Relaxed structures from a DFT study of the coincidence interface of Ru(0001) with O-terminated α-quartz SiO2(0001)

They can include metastable forms and reference structures, such as a clean host or a free molecule. Learned potentials proposed many of the starting structures, and made any amorphous part.

A slab (O48Ru52Si20), relaxed in r2SCAN with the first 12 atoms held:
120
Lattice="9.4652 2.342 0 -6.7608 7.0261 0 0 0 30.3559" pbc="T T F"
Si 2.101 1.39 23.189
Si 6.833 2.561 23.189
Si -1.28 4.903 23.189
Si 3.453 6.074 23.189
O -1.455 3.447 23.828
O 3.278 4.618 23.828
O -4.835 6.96 23.828
O -0.102 8.131 23.828
O 1.898 2.479 24.356
O 6.63 3.65 24.356
O -1.483 5.992 24.356
O 3.25 7.163 24.356
Ru 1.78 0.855 6.949
Ru -2.293 3.193 6.939
Ru 0.427 3.197 6.941
Ru 8.534 3.187 6.937
Ru -3.637 5.536 6.95
Ru -0.937 5.533 6.949
Ru 1.774 5.533 6.948
Ru 4.48 5.538 6.949
Ru -2.284 7.883 6.942
Ru 0.427 7.874 6.945
Ru 3.128 3.197 6.953
Ru 5.83 3.189 6.954
Ru 3.124 7.88 6.954
Ru -0.935 2.41 8.99
Ru 1.775 2.408 8.99
Ru 4.477 2.405 9.014
Ru 7.182 2.414 8.991
Ru 5.824 4.743 9.004
Ru -2.282 4.754 8.991
Ru 0.415 4.758 8.998
Ru 3.128 4.758 9.016
Ru -6.33 7.108 8.998
Ru -3.627 7.099 9.011
Ru -0.946 7.11 9
Ru 1.765 7.1 9.005
Ru 4.487 7.086 9.01
Ru -2.291 3.177 11.122
Ru 0.399 3.179 11.117
Ru 8.537 3.201 11.122
Ru 1.789 5.533 11.129
Ru 0.395 7.872 11.15
Ru 3.129 7.867 11.113
Ru 1.815 0.84 11.175
Ru 3.145 3.204 11.154
Ru 5.826 3.169 11.187
Ru 4.465 5.519 11.169
Ru -3.624 5.557 11.153
Ru -0.944 5.565 11.154
Ru -2.291 7.867 11.182
Ru 0.439 4.721 13.106
Ru -6.376 7.061 13.131
Ru -0.922 2.416 13.186
Ru 1.743 2.429 13.162
Ru 7.287 2.432 13.206
Ru 4.467 2.533 13.248
Ru -2.287 4.657 13.174
Ru 5.837 4.806 13.211
Ru 1.723 7.099 13.155
Ru 4.469 7.155 13.16
Ru 3.043 4.723 13.271
Ru -0.835 7.059 13.325
Ru -3.696 6.996 13.384
O -2.194 8.018 14.647
O -3.079 3.665 14.849
O 8.93 2.209 14.899
O 1.552 4.507 14.85
O 0.502 6.897 14.927
O -4.518 5.808 14.989
O -0.828 2.407 15.132
O 4.015 3.373 15.062
Si -3.689 4.734 15.933
Si 1.101 5.709 15.897
Si -0.301 1.111 15.956
Si 4.56 2.134 15.955
O 1.233 1.426 16.37
O 6.032 2.489 16.458
O -2.452 5.462 16.646
O 2.364 6.37 16.61
O 0.084 5.092 16.955
O 4.89 6.292 17.005
O 3.673 1.558 17.135
O 8.413 3 17.301
Si 2.159 1.382 17.714
Si -1.327 5.026 17.746
Si 6.939 2.597 17.822
Si 3.471 6.13 17.77
O -1.569 3.536 18.287
O 3.318 4.642 18.347
O -4.752 6.975 18.406
O 0.103 8.183 18.512
O 1.841 2.565 18.751
O 6.468 3.76 18.823
O -1.384 6.079 18.938
O 3.288 7.217 18.923
Si -2.282 2.715 19.512
Si 2.496 3.849 19.517
Si -5.565 6.212 19.6
Si -0.779 7.399 19.64
O -0.015 0.084 20.135
O 4.748 1.266 20.134
O -3.449 3.613 20.144
O 1.309 4.763 20.103
O -1.185 2.32 20.615
O 3.515 3.455 20.685
O -4.541 5.874 20.781
O 0.198 7.017 20.84
Si -0.333 1.137 21.343
Si 4.403 2.281 21.367
Si -3.702 4.632 21.396
Si 1.042 5.75 21.388
O 1.051 1.689 21.941
O -2.293 5.176 21.929
O 2.448 6.304 21.919
O 5.777 2.859 21.955
O 3.565 1.52 22.495
O 8.285 2.739 22.479
O 0.208 4.994 22.522
O 4.94 6.226 22.542

A slab (O48Ru52Si20), relaxed in r2SCAN with the first 12 atoms held:
120
Lattice="9.4652 2.342 0 -6.7608 7.0261 0 0 0 30.3559" pbc="T T F"
Si 2.101 1.39 23.189
Si 6.833 2.561 23.189
Si -1.28 4.903 23.189
Si 3.453 6.074 23.189
O -1.455 3.447 23.828
O 3.278 4.618 23.828
O -4.835 6.96 23.828
O -0.102 8.131 23.828
O 1.898 2.479 24.356
O 6.63 3.65 24.356
O -1.483 5.992 24.356
O 3.25 7.163 24.356
Ru 0.032 0.35 6.925
Ru -1.32 2.698 6.929
Ru 1.387 2.696 6.932
Ru 4.089 2.698 6.926
Ru 6.795 2.693 6.926
Ru -2.678 5.034 6.938
Ru 0.027 5.037 6.927
Ru 2.736 5.034 6.928
Ru 5.442 5.036 6.927
Ru -4.024 7.376 6.93
Ru -1.321 7.38 6.925
Ru 1.389 7.379 6.929
Ru 4.09 7.379 6.937
Ru 0.035 1.912 8.98
Ru 2.738 1.908 8.98
Ru 5.442 1.916 8.983
Ru -4.039 4.248 8.998
Ru -1.318 4.26 8.991
Ru 1.384 4.259 8.981
Ru 4.082 4.26 8.985
Ru 6.787 4.256 8.972
Ru -5.374 6.604 8.99
Ru -2.673 6.591 8.986
Ru 0.035 6.587 8.981
Ru 2.735 6.592 8.988
Ru 1.387 8.934 8.979
Ru 0.05 0.342 11.13
Ru -1.318 2.689 11.11
Ru 1.39 2.688 11.125
Ru 4.085 2.715 11.113
Ru 6.806 2.693 11.133
Ru -2.686 5.042 11.143
Ru 0.031 5.031 11.15
Ru -4.026 7.358 11.146
Ru -1.316 7.36 11.108
Ru 1.366 7.365 11.135
Ru 2.74 5.021 11.163
Ru 5.428 5.015 11.15
Ru 4.086 7.39 11.154
Ru -0.013 1.909 13.146
Ru 5.405 1.864 13.104
Ru 2.772 1.904 13.164
Ru -4.02 4.206 13.19
Ru -1.376 4.232 13.168
Ru 1.364 4.226 13.197
Ru 6.815 4.262 13.177
Ru -2.674 6.629 13.241
Ru 0.026 6.59 13.202
Ru 2.727 6.579 13.177
Ru 1.425 8.915 13.158
Ru 4.077 4.213 13.258
Ru -5.457 6.589 13.306
O 4.262 1.339 14.739
O -2.758 3.598 14.798
O -3.996 5.767 14.764
O 2.718 8.763 14.909
O -0.841 1.811 14.955
O 1.225 4.23 15.111
O 0.103 6.619 15.133
O 4.024 3.867 15.194
Si -0.16 0.701 15.935
Si 4.458 2.489 15.943
Si -3.414 4.669 15.884
Si 0.993 5.569 16.012
O 5.989 2.638 16.404
O 2.403 6.273 16.384
O 1.228 1.318 16.458
O -2.264 5.378 16.719
O 4.945 6.321 16.8
O 3.626 1.923 17.181
O 8.422 2.592 17.186
O 0.249 5.127 17.359
Si 3.513 6.173 17.575
Si 6.906 2.472 17.743
Si 2.175 1.52 17.773
Si -1.247 4.971 17.935
O -1.524 3.447 18.342
O 3.356 4.762 18.331
O -0.106 8.055 18.388
O -4.58 7.141 18.538
O 3.361 7.372 18.624
O 1.759 2.718 18.758
O 6.606 3.628 18.816
O -1.5 5.981 19.143
Si -2.244 2.604 19.54
Si 2.507 3.97 19.494
Si -5.501 6.233 19.531
Si -0.867 7.378 19.663
O 0.016 0.035 20.119
O 1.339 4.885 20.108
O 4.7 1.294 20.152
O 6.028 5.821 20.159
O -1.163 2.262 20.667
O 3.527 3.521 20.651
O -4.56 5.736 20.718
O 0.194 7.111 20.833
Si -0.311 1.062 21.348
Si 4.389 2.34 21.363
Si -3.697 4.54 21.375
Si 1.034 5.843 21.394
O 1.063 1.642 21.935
O -2.314 5.129 21.932
O 2.44 6.375 21.943
O 5.78 2.884 21.953
O 3.561 1.586 22.506
O 8.296 2.676 22.486
O 0.195 5.053 22.504
O 4.94 6.171 22.543

A slab (O48Ru53Si20), relaxed in r2SCAN with the first 12 atoms held:
121
Lattice="9.4652 2.342 0 -6.7608 7.0261 0 0 0 30.3559" pbc="T T F"
Si 2.101 1.39 23.189
Si 6.833 2.561 23.189
Si -1.28 4.903 23.189
Si 3.453 6.074 23.189
O -1.455 3.447 23.828
O 3.278 4.618 23.828
O -4.835 6.96 23.828
O -0.102 8.131 23.828
O 1.898 2.479 24.356
O 6.63 3.65 24.356
O -1.483 5.992 24.356
O 3.25 7.163 24.356
Ru -0.146 0.442 6.819
Ru -1.495 2.79 6.824
Ru 1.202 2.791 6.824
Ru 3.906 2.785 6.822
Ru 6.616 2.784 6.818
Ru -2.856 5.128 6.824
Ru -0.154 5.131 6.826
Ru 2.562 5.128 6.82
Ru 5.267 5.132 6.816
Ru -4.207 7.475 6.828
Ru -1.499 7.47 6.818
Ru 1.209 7.479 6.82
Ru 3.91 7.473 6.832
Ru -0.146 2.008 8.876
Ru 2.558 2 8.873
Ru 5.267 2.008 8.871
Ru 7.97 2.01 8.872
Ru -1.504 4.355 8.866
Ru 1.205 4.355 8.878
Ru 3.904 4.361 8.865
Ru 6.61 4.352 8.867
Ru -5.554 6.701 8.877
Ru -2.849 6.686 8.89
Ru -0.15 6.687 8.871
Ru 2.553 6.688 8.88
Ru 5.251 6.691 8.884
Ru -0.136 0.451 11.037
Ru -1.489 2.784 11.012
Ru 1.208 2.78 11.01
Ru 3.921 2.803 10.986
Ru 6.622 2.798 11.025
Ru -2.867 5.141 11.029
Ru -0.166 5.135 11.037
Ru 2.575 5.13 11.044
Ru 5.249 5.126 11.032
Ru -1.501 7.459 11.009
Ru 1.184 7.474 11.018
Ru 3.917 7.479 11.039
Ru -4.189 7.441 11.051
Ru 2.584 2.016 13.02
Ru 5.224 1.973 12.997
Ru 2.554 6.704 13.042
Ru -0.199 2.017 13.107
Ru 8.015 2.021 13.062
Ru -1.565 4.332 13.06
Ru 3.902 4.302 13.143
Ru 1.2 4.435 13.057
Ru 6.601 4.396 13.056
Ru -5.637 6.689 13.137
Ru -0.136 6.707 13.099
Ru 5.259 6.655 13.093
Ru -2.809 6.766 13.245
O -2.865 3.561 14.698
O -4.095 5.772 14.734
O 4.559 1.205 14.754
O 2.546 8.89 14.847
O 1.094 4.607 15.007
Ru 1.535 2.744 15.13
O 0.127 6.917 15.077
O -0.431 2.139 15.163
O 3.489 3.52 15.298
Si -3.495 4.643 15.794
Si 4.433 2.331 15.939
Si -0.175 0.706 15.951
Si 0.907 5.901 16.033
O 5.875 2.867 16.426
O 1.358 1.14 16.492
O 2.345 6.441 16.488
O -2.324 5.316 16.64
O 4.885 6.301 16.756
O 3.765 1.601 17.215
O 8.353 2.731 17.181
O 0.179 5.23 17.29
Si 3.498 6.173 17.607
Si 6.823 2.595 17.734
Si 2.326 1.347 17.876
Si -1.311 5.003 17.878
O 3.333 4.718 18.271
O -0.157 8.14 18.312
O -1.497 3.485 18.352
O -4.564 6.994 18.624
O 1.864 2.632 18.709
O 3.367 7.289 18.745
O 6.572 3.702 18.858
O -1.567 6.05 19.05
Si 2.532 3.934 19.473
Si -2.243 2.672 19.563
Si -5.547 6.175 19.643
Si -0.87 7.406 19.6
O -0.017 0.061 20.109
O 4.709 1.305 20.144
O -3.435 3.57 20.147
O 1.336 4.816 20.073
O 3.556 3.523 20.63
O -1.165 2.301 20.682
O 0.237 7.077 20.707
O -4.639 5.751 20.872
Si 1.044 5.815 21.349
Si -0.321 1.088 21.358
Si 4.401 2.341 21.368
Si -3.707 4.553 21.43
O 1.068 1.647 21.921
O 5.793 2.886 21.942
O -2.32 5.156 21.941
O 2.451 6.341 21.909
O 3.558 1.587 22.491
O 8.296 2.684 22.482
O 0.178 5.064 22.459
O 4.956 6.121 22.566

A slab (O48Ru53Si20), relaxed in r2SCAN with the first 12 atoms held:
121
Lattice="9.4652 2.342 0 -6.7608 7.0261 0 0 0 30.3559" pbc="T T F"
Si 2.101 1.39 23.189
Si 6.833 2.561 23.189
Si -1.28 4.903 23.189
Si 3.453 6.074 23.189
O -1.455 3.447 23.828
O 3.278 4.618 23.828
O -4.835 6.96 23.828
O -0.102 8.131 23.828
O 1.898 2.479 24.356
O 6.63 3.65 24.356
O -1.483 5.992 24.356
O 3.25 7.163 24.356
Ru 1.338 0.381 6.795
Ru -0.013 2.728 6.806
Ru 2.696 2.723 6.815
Ru 5.386 2.723 6.812
Ru 8.098 2.722 6.804
Ru -4.073 5.062 6.786
Ru -1.362 5.06 6.799
Ru 1.336 5.063 6.802
Ru 4.049 5.053 6.802
Ru 6.748 5.063 6.805
Ru -2.715 7.41 6.794
Ru -0.013 7.412 6.8
Ru 2.692 7.407 6.794
Ru -2.723 4.28 8.835
Ru -4.074 6.626 8.841
Ru -1.371 6.63 8.837
Ru 4.04 6.615 8.849
Ru 2.677 8.968 8.83
Ru -1.355 1.936 8.858
Ru 1.334 1.939 8.86
Ru 4.03 1.94 8.869
Ru 6.751 1.954 8.863
Ru -0.009 4.27 8.857
Ru 2.691 4.29 8.858
Ru 5.394 4.28 8.87
Ru 1.343 6.618 8.856
Ru 1.332 0.356 10.973
Ru 2.685 2.736 11.029
Ru 5.391 2.731 11.013
Ru 8.102 2.734 11.045
Ru 1.346 5.05 11.024
Ru 4.033 5.046 11.043
Ru -4.078 5.078 10.965
Ru -1.372 5.07 10.971
Ru 6.764 5.053 10.997
Ru -2.741 7.402 10.998
Ru -0.003 7.42 10.968
Ru 2.697 7.408 10.991
Ru -0.012 2.725 11.056
Ru 6.712 1.922 13.048
Ru -2.772 4.245 12.972
Ru 1.329 6.618 13.01
Ru 4.07 6.621 13.028
Ru -1.374 6.66 13.003
Ru 1.443 1.834 13.07
Ru -1.428 1.898 13.138
Ru 4.048 1.898 13.078
Ru 5.425 4.317 13.133
Ru -0.075 4.499 13.091
Ru -4.1 6.609 13.103
Ru 2.677 8.923 13.061
Ru 2.621 4.306 13.219
O 4.237 3.401 14.64
O 5.578 6.07 14.619
O 0.287 6.024 14.718
O -1.384 8.235 14.692
Ru 0.446 2.862 14.834
O 2.515 8.754 15.037
O -4.146 6.274 15.066
O -1.198 1.826 15.206
O 1.928 4.148 15.302
Si 4.702 2.275 15.77
Si -3.818 4.884 15.823
Si -0.426 0.592 16.046
Si 1.104 5.399 15.995
O 0.919 1.463 16.487
O -2.349 4.99 16.461
O 3.519 1.62 16.641
O 5.813 2.943 16.699
O 2.078 6.426 16.719
O 4.654 6.668 16.938
O 0.103 4.696 17.038
O 8.285 2.549 17.383
Si 2.19 1.437 17.564
Si -1.376 4.714 17.725
Si 3.324 6.322 17.771
Si 6.769 2.503 17.947
O -1.624 3.249 18.32
O -4.69 7.057 18.329
O -0.309 8.008 18.314
O 3.38 4.834 18.372
O 2.026 2.653 18.576
O -1.53 5.831 18.863
O 3.152 7.413 18.917
O 6.553 3.523 19.154
Si 2.616 3.885 19.464
Si -5.541 6.341 19.558
Si -0.944 7.176 19.565
Si -2.313 2.608 19.657
O 0.063 0.274 20.104
O 1.379 4.657 20.128
O 5.984 5.929 20.148
O -2.112 8.071 20.193
O 3.652 3.391 20.57
O 0.198 6.885 20.64
O -4.515 5.901 20.7
O -1.211 2.409 20.799
Si 4.428 2.192 21.343
Si -0.323 1.189 21.403
Si -3.711 4.656 21.372
Si 1.056 5.703 21.351
O 5.807 2.773 21.913
O -2.301 5.184 21.92
O 2.429 6.304 21.915
O 1.063 1.744 21.97
O 3.564 1.538 22.51
O 8.303 2.706 22.483
O 0.195 5.003 22.497
O 4.921 6.269 22.519

A slab (O48Ru54Si20), relaxed in r2SCAN with the first 12 atoms held:
122
Lattice="9.4652 2.342 0 -6.7608 7.0261 0 0 0 30.3559" pbc="T T F"
Si 2.101 1.39 23.189
Si 6.833 2.561 23.189
Si -1.28 4.903 23.189
Si 3.453 6.074 23.189
O -1.455 3.447 23.828
O 3.278 4.618 23.828
O -4.835 6.96 23.828
O -0.102 8.131 23.828
O 1.898 2.479 24.356
O 6.63 3.65 24.356
O -1.483 5.992 24.356
O 3.25 7.163 24.356
Ru 0.677 0.299 6.64
Ru -0.665 2.646 6.644
Ru -4.725 4.984 6.642
Ru -2.017 4.98 6.645
Ru 0.682 4.986 6.644
Ru 3.398 4.978 6.642
Ru 6.098 4.982 6.648
Ru -3.37 7.328 6.641
Ru -0.669 7.33 6.643
Ru 2.039 7.33 6.643
Ru 2.038 2.649 6.657
Ru 4.737 2.636 6.653
Ru 7.45 2.646 6.658
Ru 0.686 1.858 8.703
Ru 3.391 1.862 8.711
Ru 6.094 1.866 8.708
Ru -3.385 4.194 8.682
Ru -0.656 4.202 8.698
Ru 2.044 4.214 8.692
Ru 4.739 4.202 8.713
Ru 7.457 4.201 8.701
Ru -4.723 6.541 8.699
Ru 0.688 6.546 8.703
Ru 3.388 6.54 8.697
Ru -2.022 6.557 8.689
Ru 2.038 8.881 8.691
Ru 0.69 0.277 10.83
Ru -4.74 4.982 10.842
Ru -2.036 4.992 10.785
Ru 6.103 4.959 10.833
Ru -3.395 7.316 10.843
Ru -0.656 7.322 10.839
Ru -0.649 2.642 10.852
Ru 2.03 2.647 10.856
Ru 7.465 2.643 10.865
Ru 4.742 2.657 10.855
Ru 0.689 4.987 10.856
Ru 3.404 4.982 10.879
Ru 2.034 7.326 10.856
Ru -3.358 4.169 12.822
Ru 0.828 1.776 12.932
Ru 3.409 1.81 12.873
Ru 6.066 1.857 12.888
Ru 7.419 4.168 12.917
Ru -0.71 4.318 12.894
Ru -2.003 6.534 12.859
Ru 3.388 6.549 12.885
Ru 0.664 6.558 12.905
Ru 2.086 8.904 12.926
Ru 2.043 4.245 12.958
Ru -4.702 6.505 12.984
Ru 4.694 4.135 13.076
O 4.666 1.228 14.525
Ru 0.078 3.129 14.743
O -3.259 3.867 14.798
O 0.313 6.6 14.855
O 2.217 9.022 14.902
O -4.493 6.15 14.988
O 4.356 3.786 15.132
O 1.643 4.294 15.053
Ru 6.326 4.26 15.176
O -1.24 2.092 15.726
Si 4.553 2.251 15.78
Si -3.808 5.007 15.878
Si 1.022 5.615 15.899
Si -0.356 0.693 16.092
O 1.051 1.424 16.449
O 6.069 2.532 16.416
O -2.516 5.508 16.699
O 2.187 6.361 16.683
O 3.57 1.749 16.916
O -0.018 4.892 16.917
O 4.751 6.461 16.875
O 8.458 2.454 17.435
Si 2.15 1.452 17.67
Si 3.408 6.199 17.737
Si -1.427 4.917 17.75
Si 6.915 2.377 17.883
O -1.721 3.402 18.204
O 3.386 4.714 18.35
O -4.682 7.047 18.386
O -0.216 7.954 18.387
O 1.868 2.642 18.697
O 6.527 3.58 18.858
O 3.274 7.3 18.879
O -1.44 5.835 19.055
Si -2.31 2.613 19.514
Si 2.553 3.891 19.498
Si -5.511 6.25 19.571
Si -0.914 7.227 19.678
O 0.05 0.108 20.141
O 1.361 4.78 20.101
O 5.988 5.84 20.157
O -2.107 8.163 20.177
O -1.158 2.31 20.582
O 3.573 3.425 20.633
O -4.47 5.836 20.704
O 0.194 7 20.797
Si -0.311 1.143 21.352
Si 4.406 2.241 21.367
Si -3.688 4.582 21.374
Si 1.054 5.754 21.389
O 1.067 1.713 21.937
O 5.799 2.809 21.913
O -2.281 5.135 21.903
O 2.446 6.33 21.92
O 3.571 1.536 22.522
O 8.287 2.749 22.469
O 0.206 4.998 22.507
O 4.933 6.226 22.529

A slab (O48Ru54Si20), relaxed in r2SCAN with the first 12 atoms held:
122
Lattice="9.4652 2.342 0 -6.7608 7.0261 0 0 0 30.3559" pbc="T T F"
Si 2.101 1.39 23.189
Si 6.833 2.561 23.189
Si -1.28 4.903 23.189
Si 3.453 6.074 23.189
O -1.455 3.447 23.828
O 3.278 4.618 23.828
O -4.835 6.96 23.828
O -0.102 8.131 23.828
O 1.898 2.479 24.356
O 6.63 3.65 24.356
O -1.483 5.992 24.356
O 3.25 7.163 24.356
Ru 0.442 0.115 6.641
Ru -0.896 2.452 6.648
Ru -2.245 4.789 6.649
Ru 0.453 4.788 6.648
Ru 3.161 4.787 6.642
Ru -3.612 7.142 6.644
Ru -0.908 7.135 6.643
Ru 1.808 7.134 6.646
Ru 4.506 7.137 6.639
Ru 4.508 2.449 6.653
Ru 1.804 2.455 6.661
Ru 7.22 2.459 6.654
Ru 5.864 4.795 6.651
Ru 0.454 1.676 8.716
Ru 3.154 1.675 8.708
Ru 5.859 1.676 8.701
Ru -3.615 4.006 8.686
Ru -0.888 4.008 8.712
Ru 1.809 4.014 8.707
Ru 4.509 4.015 8.711
Ru 7.225 4.017 8.702
Ru -4.953 6.355 8.695
Ru -2.256 6.369 8.689
Ru 0.453 6.35 8.696
Ru 3.159 6.352 8.69
Ru 1.809 8.696 8.697
Ru 4.502 2.471 10.848
Ru 7.223 2.451 10.837
Ru -2.262 4.802 10.786
Ru 5.873 4.775 10.841
Ru -6.29 7.128 10.826
Ru -3.631 7.138 10.848
Ru -0.895 7.127 10.825
Ru 1.797 7.126 10.835
Ru 4.493 7.144 10.841
Ru -0.882 2.461 10.876
Ru 1.786 2.454 10.896
Ru 0.46 4.794 10.856
Ru 3.169 4.788 10.862
Ru -3.581 4.005 12.822
Ru 3.198 1.646 12.88
Ru 5.813 1.657 12.856
Ru 7.203 3.961 12.93
Ru -0.928 4.131 12.936
Ru -2.23 6.359 12.854
Ru 0.446 6.419 12.886
Ru 3.15 6.37 12.862
Ru 1.86 8.716 12.864
Ru 4.46 3.981 13.024
Ru 1.84 4.056 12.97
Ru -4.901 6.313 12.973
Ru 0.475 1.561 13.062
O -0.205 0.223 14.632
O -2.246 8.141 14.555
O -3.443 3.811 14.798
Ru -0.043 3.374 14.864
O 0.358 6.747 14.86
O 1.623 4.403 15.032
O -4.584 6.105 15.003
O 4.279 3.693 15.105
Ru 6.239 4.23 15.157
O -1.36 2.231 15.813
Si 4.489 2.178 15.778
Si -3.876 4.98 15.892
Si 1.032 5.726 15.884
Si -0.355 0.923 16.069
O 6.024 2.483 16.368
O 1.008 1.614 16.574
O -2.532 5.472 16.635
O 2.198 6.418 16.707
O -0.034 4.946 16.854
O 3.556 1.729 16.979
O 4.757 6.458 16.97
O 8.449 2.364 17.21
Si 2.14 1.468 17.748
Si -1.438 4.967 17.722
Si 6.941 2.375 17.793
Si 3.389 6.198 17.787
O -1.643 3.468 18.244
O 3.338 4.699 18.358
O -4.731 7.018 18.363
O -0.148 7.985 18.397
O 6.62 3.619 18.743
O 1.903 2.597 18.844
O 3.236 7.275 18.946
O -1.476 5.933 18.988
Si -2.28 2.634 19.495
Si 2.548 3.908 19.559
Si -5.528 6.241 19.584
Si -0.914 7.287 19.664
O 0.04 0.121 20.132
O 4.661 1.22 20.139
O 1.342 4.807 20.115
O 5.99 5.833 20.131
O -1.168 2.309 20.595
O 3.586 3.506 20.701
O -4.462 5.838 20.697
O 0.152 7.011 20.81
Si -0.315 1.144 21.358
Si 4.406 2.277 21.377
Si -3.685 4.571 21.36
Si 1.038 5.782 21.403
O 1.064 1.712 21.939
O 5.808 2.821 21.915
O -2.277 5.117 21.892
O 2.431 6.354 21.932
O 3.568 1.533 22.504
O 8.291 2.74 22.472
O 0.208 5.008 22.52
O 4.926 6.217 22.507

A periodic cell (O48Ru90Si20), relaxed in r2SCAN with the first 25 atoms held:
158
Lattice="9.4652 2.342 0 -6.7608 7.0261 0 0.3336 -0.0335 25.4261" pbc="T T T"
Ru -3.734 7.095 0.798
Ru -0.957 2.433 0.925
Ru 1.743 2.441 0.937
Ru 4.523 2.4 0.893
Ru 7.115 2.352 0.949
Ru -2.284 4.715 0.887
Ru 0.361 4.712 0.915
Ru 3.125 4.713 0.87
Ru 5.851 4.72 0.866
Ru -6.313 7.105 0.884
Ru -0.933 7.088 0.856
Ru 1.768 7.077 0.89
Ru 4.358 7.093 0.885
Si 2.09 1.326 23.532
Si 3.557 6.033 23.529
Si 6.592 3.058 23.551
Si -1.089 5.077 23.626
O 3.452 4.636 24.315
O 6.552 4.449 24.364
O 1.813 2.608 24.466
O -4.709 7.048 24.528
O -1.665 6.231 24.65
O 3.222 7.204 24.628
O 6.249 1.89 24.665
O -0.812 3.856 24.695
Ru 1.763 0.827 2.931
Ru -2.319 3.173 2.942
Ru 3.117 3.173 2.942
Ru 8.521 3.171 2.936
Ru -3.664 5.533 2.904
Ru -0.961 5.534 2.927
Ru 1.752 5.514 2.918
Ru 4.461 5.519 2.918
Ru -2.302 7.853 2.914
Ru 3.087 7.865 2.949
Ru 0.399 3.17 2.964
Ru 5.805 3.196 2.951
Ru 0.398 7.858 2.969
Ru -0.956 2.388 5.091
Ru 1.762 2.389 5.072
Ru 4.453 2.389 5.088
Ru 7.165 2.398 5.087
Ru -2.319 4.735 5.064
Ru 0.408 4.74 5.069
Ru 3.108 4.733 5.082
Ru 5.795 4.74 5.075
Ru -6.36 7.082 5.083
Ru -3.651 7.078 5.07
Ru -0.956 7.078 5.074
Ru 1.749 7.068 5.079
Ru 4.46 7.072 5.069
Ru 1.761 0.82 7.239
Ru -2.308 3.165 7.213
Ru 0.403 3.166 7.218
Ru 3.11 3.166 7.22
Ru 5.805 3.165 7.23
Ru 8.515 3.161 7.218
Ru -3.661 5.511 7.216
Ru -0.952 5.506 7.213
Ru 1.755 5.505 7.218
Ru 4.459 5.508 7.236
Ru 0.397 7.848 7.234
Ru 3.11 7.846 7.234
Ru -2.303 7.851 7.217
Ru -0.953 2.373 9.348
Ru -2.3 4.715 9.346
Ru 1.759 2.375 9.353
Ru 4.462 2.372 9.4
Ru 7.147 2.377 9.365
Ru 0.392 4.716 9.351
Ru 3.118 4.714 9.375
Ru 5.801 4.698 9.368
Ru 4.466 7.049 9.369
Ru -6.348 7.063 9.359
Ru -3.637 7.068 9.368
Ru -0.964 7.062 9.359
Ru 1.751 7.06 9.357
Ru 3.104 7.806 11.448
Ru 1.8 0.795 11.514
Ru -2.319 3.118 11.472
Ru 0.388 3.147 11.462
Ru 3.138 3.15 11.525
Ru 8.517 3.154 11.463
Ru 4.452 5.446 11.544
Ru -3.648 5.512 11.49
Ru -0.966 5.504 11.509
Ru 1.769 5.485 11.471
Ru 0.378 7.825 11.51
Ru -2.314 7.857 11.542
Ru 5.781 3.116 11.555
Ru -6.406 6.996 13.45
Ru -0.91 2.357 13.501
Ru 1.716 2.362 13.496
Ru 7.288 2.365 13.543
Ru -2.341 4.573 13.494
Ru 0.438 4.685 13.462
Ru 1.719 7.004 13.498
Ru 4.468 7.138 13.499
Ru 5.806 4.737 13.644
Ru -0.873 7.031 13.628
Ru 3.041 4.639 13.682
Ru -3.686 6.983 13.675
O 4.379 3.612 14.903
O -2.239 7.968 14.898
O -2.919 3.663 15.239
O 2.121 9.123 15.23
O 1.61 4.404 15.269
O -4.545 5.709 15.341
O 0.514 6.794 15.259
O -0.723 2.34 15.451
Si 4.58 2.287 15.858
Si -0.312 1.001 16.252
Si -3.73 4.636 16.261
Si 1.049 5.611 16.25
O 6.025 2.557 16.547
O 1.227 1.178 16.703
O 3.587 2.013 17.118
O 4.789 5.99 17.116
O -0.109 5.022 17.184
O -2.703 5.413 17.235
O 2.195 6.255 17.168
O 8.352 2.99 17.609
Si 2.215 1.603 17.895
Si 6.832 2.591 17.957
Si -1.414 4.97 18.116
Si 3.513 6.162 18.085
O -0.05 8.155 18.619
O 1.741 2.906 18.735
O -1.603 3.472 18.668
O 3.704 7.503 18.928
O -4.484 7.439 18.997
O 6.365 3.687 19.062
O 3.401 4.903 19.068
O -1.294 5.981 19.363
Si 2.403 3.895 19.829
Si 7.166 4.896 19.801
Si -5.268 6.335 19.901
Si -0.687 7.378 19.881
O 4.898 1.199 20.558
O 1.2 4.679 20.571
O 6.078 5.754 20.621
O 2.828 9.174 20.615
O -1.16 2.044 20.829
O 3.253 3.151 20.961
O -4.224 5.832 21.037
O 0.467 7.133 20.985
Si -0.411 0.896 21.685
Si 4.307 2.184 21.68
Si 1.155 5.856 21.681
Si -3.551 4.547 21.756
O 2.636 6.19 22.201
O 0.928 1.408 22.414
O 5.487 3.038 22.367
O -2.095 4.879 22.391
O 3.535 1.329 22.811
O 8.023 2.722 22.833
O 0.338 5.45 23.006
O 5.037 6.364 22.985
